Relaxed point defects in Li7Ag2As3 (Cc)

Each is one defect in a periodic cell, named by the atoms that it adds and removes. Nearby atoms may have rearranged, and its site needn't be the most stable one. Unless it was free, the lattice is the bulk crystal's, which may come from another functional.

One interstitial H atom (Ag12As18HLi42, charge +1), loosely relaxed in r2SCAN+rVV10:
73
Lattice="1.2653 -6.5695 7.1574 -1.2653 -6.5695 -7.1574 10.1137 0 -7.17" pbc="T T T"
Li 8.865 -7.656 -11.777
Li 7.611 -5.526 -10.775
As 6.389 -7.552 -9.808
Li 8.919 -7.771 -9.03
Li 8.862 -3.231 -8.998
Li 4.971 -5.469 -8.86
Li 7.653 -5.488 -8.218
Li 7.313 -9.749 -8.116
Li 3.788 -7.657 -7.914
Ag 9.807 -9.948 -7.248
Li 6.345 -7.57 -7.212
Ag 6.316 -3.385 -7.156
Ag 2.488 -5.459 -7.083
Ag 10.118 -5.489 -7.105
As 5.129 -9.692 -6.364
As 1.208 -7.688 -6.305
As 8.795 -7.684 -6.298
As 8.937 -3.131 -6.34
As 8.913 -12.156 -6.19
As 5.077 -5.571 -6.218
Li 7.528 -9.945 -5.411
Li 0.112 -5.484 -5.374
Li 7.706 -5.418 -5.442
Li 3.694 -7.72 -5.292
Li 3.929 -3.429 -5.313
Li 7.509 -1.151 -5.285
Li 6.322 -7.662 -4.619
Li 2.46 -9.926 -4.513
Li 9.963 -9.915 -4.475
Li 6.387 -3.369 -4.464
Li 6.346 -12.087 -4.299
Li 2.588 -5.53 -4.285
Li 10.18 -5.497 -4.338
Ag 5.037 -9.831 -3.608
Li 5.102 -5.515 -3.648
Ag 8.9 -3.258 -3.602
Ag 1.209 -3.248 -3.602
Ag 1.238 -7.703 -3.511
Ag 8.801 -7.67 -3.517
Ag 5.045 -1.173 -3.529
As 3.797 -3.418 -2.752
As 3.754 -12.037 -2.732
As 0.091 -9.986 -2.721
As 7.63 -9.968 -2.745
As 3.872 -7.529 -2.658
As -0.064 -5.452 -2.728
As 7.517 -5.409 -2.731
Li 2.583 -9.802 -1.888
Li 6.419 -7.736 -1.879
Li 6.246 -3.175 -1.859
Li 2.601 -1.179 -1.859
Li 2.408 -5.484 -1.68
Li 9.97 -5.462 -1.717
Li 1.25 -12.07 -1.07
Li 5.158 -5.42 -1.107
Li 5.068 -9.783 -0.908
Li 1.202 -3.224 -0.89
Li 1.223 -7.758 -0.758
Li 8.89 -7.735 -0.777
Li 3.843 -7.446 -0.132
Ag 3.772 -3.365 -0.026
Li 0.045 -1.039 -0.049
Ag 7.609 -5.49 0.078
As 2.558 -9.669 0.789
As 6.282 -7.687 0.84
H 4.03 -8.952 0.872
As 2.565 -5.553 0.976
Li 5.173 -5.382 1.703
Li 1.249 -3.359 1.767
Li 1.159 -7.674 1.903
Li 3.852 -7.61 2.562
Li 2.584 -5.524 3.541
As 1.316 -7.531 4.521

One interstitial H atom (Ag12As18HLi42, charge -1), loosely relaxed in r2SCAN+rVV10:
73
Lattice="1.2653 -6.5695 7.1574 -1.2653 -6.5695 -7.1574 10.1137 0 -7.17" pbc="T T T"
Li 9.042 -7.817 -11.756
Li 7.661 -5.531 -10.822
As 6.291 -7.397 -9.747
Li 8.814 -7.647 -8.992
Li 4.936 -5.328 -8.823
Li 9.615 -3.13 -8.647
Li 7.662 -5.159 -8.291
Li 3.625 -7.457 -7.981
Li 7.466 -9.716 -7.922
Li 6.298 -7.469 -7.192
Ag 10.015 -5.559 -7.073
Ag 2.45 -5.292 -7.132
Ag 6.203 -3.279 -7.137
Ag 10.009 -10.045 -7.029
As 5.234 -9.69 -6.308
As 8.734 -7.743 -6.31
As 8.911 -12.276 -6.209
As 5.022 -5.5 -6.166
As 8.778 -3.188 -6.158
As 1.349 -7.533 -6.099
Li 7.599 -5.489 -5.42
Li 0.041 -5.332 -5.397
Li 7.624 -10.058 -5.347
Li 3.788 -7.727 -5.271
Li 3.724 -3.277 -5.349
Li 7.472 -1.161 -5.26
Li 2.269 -9.823 -4.502
Li 6.326 -7.846 -4.533
Li 6.254 -3.435 -4.471
Li 2.548 -5.507 -4.441
Li 10.141 -5.085 -4.422
Li 6.342 -12.2 -4.305
Li 10.003 -9.712 -4.147
Ag 1.225 -3.184 -3.725
Ag 5.061 -10.011 -3.564
Ag 8.762 -7.457 -3.583
Li 5.072 -5.561 -3.607
Ag 4.957 -1.207 -3.509
Ag 1.34 -7.667 -3.366
Ag 8.726 -3.105 -3.406
As 3.632 -12.092 -2.708
As -0.002 -9.865 -2.655
As 7.686 -9.888 -2.724
As -0.008 -5.417 -2.693
As 7.454 -5.343 -2.671
As 3.795 -3.484 -2.7
As 4.018 -7.663 -2.632
Li 2.532 -9.823 -1.821
Li 6.51 -7.688 -1.78
Li 2.574 -5.951 -1.785
Li 6.283 -3.1 -1.785
Li 9.948 -5.413 -1.722
Li 2.234 -1.579 -1.589
Li 1.781 -4.064 -1.262
Li 1.243 -12.093 -1.076
Li 5.168 -5.436 -1.018
Li 4.965 -9.613 -0.866
Li 9.053 -7.826 -0.853
Li 1.058 -7.886 -0.682
H 1.072 -2.74 -0.744
Li 0.181 -1.186 -0.053
Li 3.799 -7.531 0.01
Ag 7.64 -5.547 0.089
Ag 3.965 -3.24 0.064
As 2.556 -9.58 0.799
As 6.199 -7.637 0.914
As 2.56 -5.466 0.887
Li 1.253 -3.22 0.981
Li 5.142 -5.334 1.756
Li 1.089 -7.57 1.873
Li 3.716 -7.486 2.701
Li 2.464 -5.398 3.514
As 1.228 -7.401 4.417

One interstitial H atom (Ag12As18HLi42, atomic moments summing to 0.5 μB), loosely relaxed in r2SCAN+rVV10:
73
Lattice="1.2653 -6.5695 7.1574 -1.2653 -6.5695 -7.1574 10.1137 0 -7.17" pbc="T T T"
Li 8.942 -7.638 -11.75
Li 7.615 -5.52 -10.773
As 6.359 -7.521 -9.794
Li 8.926 -7.753 -9.027
Li 8.847 -3.248 -8.952
Li 4.938 -5.462 -8.838
Li 7.62 -5.519 -8.199
Li 7.557 -9.775 -7.981
Li 3.778 -7.715 -7.934
Li 6.335 -7.59 -7.215
Ag 6.311 -3.363 -7.153
Li 10.053 -1.011 -7.197
Ag 10.108 -5.419 -7.11
Ag 2.531 -5.492 -7.025
As 8.783 -7.691 -6.375
As 5.134 -9.687 -6.309
As 8.925 -3.111 -6.307
As 8.873 -12.117 -6.183
As 5.099 -5.554 -6.175
As 1.229 -7.676 -6.113
Li 7.567 -9.906 -5.359
Li 0.108 -5.355 -5.401
Li 7.684 -5.422 -5.444
Li 3.791 -3.366 -5.335
Li 7.504 -1.123 -5.303
Li 3.721 -7.706 -5.245
Li 6.271 -7.635 -4.625
Li 6.318 -3.352 -4.467
Li 2.453 -9.918 -4.373
Li 10.038 -9.906 -4.439
Li 6.375 -12.066 -4.321
Li 10.1 -5.484 -4.337
Li 2.558 -5.507 -4.242
Ag 8.728 -7.686 -3.63
Li 5.094 -5.489 -3.602
Ag 1.246 -3.214 -3.579
Ag 5.025 -1.138 -3.55
Ag 5.038 -9.834 -3.549
Ag 8.851 -3.216 -3.541
Ag 1.286 -7.691 -3.346
As 3.71 -12.029 -2.692
As 0.047 -9.977 -2.715
As 7.623 -9.975 -2.721
As -0.068 -5.429 -2.722
As 7.517 -5.43 -2.726
As 3.83 -3.4 -2.675
As 3.896 -7.524 -2.614
Li 2.642 -1.19 -2.097
Li 6.388 -7.747 -1.861
Li 2.506 -9.825 -1.751
Li 6.352 -3.216 -1.809
Li 10.008 -5.44 -1.692
Li 2.39 -5.434 -1.636
Li 1.356 -12.247 -1.039
Li 5.089 -5.459 -1.035
Li 8.827 -7.694 -0.859
Li 1.235 -3.032 -0.887
Li 4.992 -9.782 -0.83
H 1.564 -1.116 -0.8
Li 1.24 -7.693 -0.662
Li 3.826 -7.571 -0.087
Ag 0.032 -9.993 0.011
Ag 7.57 -5.476 0.068
Ag 3.758 -3.353 0.083
As 2.631 -9.668 0.845
As 6.249 -7.687 0.852
As 2.557 -5.58 0.985
Li 5.163 -5.381 1.744
Li 1.25 -3.391 1.793
Li 1.118 -7.705 1.883
Li 3.807 -7.63 2.399
Li 2.519 -5.54 3.546
As 1.173 -7.546 4.464
